Relaxed structures: BaV2O6

In BaV2O6, every Ba atom was replaced by Sr or Pb. Each began in the structure of BaV2O6, and the atoms and the lattice relaxed within its symmetry.

BaV2O6 (C2/m), relaxed in HSE06 (our DFT code):
{"group": "C2/m", "cell": {"a": 11.726, "b": 3.753, "c": 7.451, "beta": 100.57}, "sites": [["Ba", "2a", 0, 0, 0], ["O", "4i", 0.1329, 0, 0.7458], ["O", "4i", 0.1349, 0.5, 0.1709], ["O", "4i", 0.2424, 0, 0.4016], ["V", "4i", 0.2497, 0, 0.6622]]}

SrV2O6 (C2/m), relaxed in vdW-DF3-opt2 (Quantum ESPRESSO) (doubtful: it relaxed to a cell whose proportions differ from the given one's by over 8%):
{"group": "C2/m", "cell": {"a": 10.209, "b": 3.703, "c": 7.313, "beta": 103.89}, "sites": [["O", "4i", 0.0794, 0, 0.7056], ["O", "4i", 0.1544, 0.5, 0.1312], ["O", "4i", 0.2484, 0.5, 0.6001], ["Sr", "2a", 0, 0, 0], ["V", "4i", 0.2289, 0, 0.6613]]}

SrV2O6 (C2/m), relaxed in HSE06 (our DFT code):
{"group": "C2/m", "cell": {"a": 11.23, "b": 3.699, "c": 7.271, "beta": 100.69}, "sites": [["O", "4i", 0.1238, 0.5, 0.1628], ["O", "4i", 0.134, 0, 0.7612], ["O", "4i", 0.2391, 0, 0.399], ["Sr", "2a", 0, 0, 0], ["V", "4i", 0.2467, 0.5, 0.3303]]}

PbV2O6 (C2/m), relaxed in PBEsol (our DFT code):
{"group": "C2/m", "cell": {"a": 10.698, "b": 3.66, "c": 7.359, "beta": 101.75}, "sites": [["O", "4i", 0.1029, 0, 0.7265], ["O", "4i", 0.1423, 0.5, 0.1423], ["O", "4i", 0.2414, 0, 0.3986], ["Pb", "2a", 0, 0, 0], ["V", "4i", 0.2404, 0, 0.6651]]}

PbV2O6 (C2/m), relaxed in r2SCAN (our DFT code):
{"group": "C2/m", "cell": {"a": 10.393, "b": 3.679, "c": 7.36, "beta": 102.57}, "sites": [["O", "4i", 0.0883, 0, 0.7104], ["O", "4i", 0.152, 0.5, 0.137], ["O", "4i", 0.2455, 0, 0.3989], ["Pb", "2a", 0, 0, 0], ["V", "4i", 0.2332, 0, 0.6617]]}

PbV2O6 (C2/m), relaxed in HSE06 (our DFT code):
{"group": "C2/m", "cell": {"a": 11.172, "b": 3.682, "c": 7.359, "beta": 100.58}, "sites": [["O", "4i", 0.1264, 0, 0.749], ["O", "4i", 0.13, 0.5, 0.1601], ["O", "4i", 0.2388, 0, 0.3999], ["Pb", "2a", 0, 0, 0], ["V", "4i", 0.2498, 0, 0.6669]]}

SrV2O6 (C2/m), held on the lattice of BaV2O6, relaxed in PBEsol (our DFT code):
{"group": "C2/m", "cell": {"a": 11.752, "b": 3.731, "c": 7.453, "beta": 99.98}, "sites": [["O", "4i", 0.1148, 0.5, 0.1748], ["O", "4i", 0.1522, 0, 0.78], ["O", "4i", 0.2367, 0, 0.4013], ["Sr", "2a", 0, 0, 0], ["V", "4i", 0.239, 0.5, 0.3287]]}

SrV2O6 (C2/m), held on the lattice of BaV2O6, relaxed in r2SCAN (our DFT code):
{"group": "C2/m", "cell": {"a": 11.041, "b": 3.754, "c": 7.472, "beta": 102.54}, "sites": [["O", "4i", 0.1249, 0, 0.7489], ["O", "4i", 0.1262, 0.5, 0.161], ["O", "4i", 0.2429, 0, 0.4007], ["Sr", "2a", 0, 0, 0], ["V", "4i", 0.2488, 0, 0.6651]]}

SrV2O6 (C2/m), held on the lattice of BaV2O6, relaxed in HSE06 (our DFT code):
{"group": "C2/m", "cell": {"a": 11.807, "b": 3.752, "c": 7.441, "beta": 100.0}, "sites": [["O", "4i", 0.1159, 0.5, 0.178], ["O", "4i", 0.1541, 0, 0.7761], ["O", "4i", 0.2361, 0, 0.4019], ["Sr", "2a", 0, 0, 0], ["V", "4i", 0.2387, 0.5, 0.3305]]}
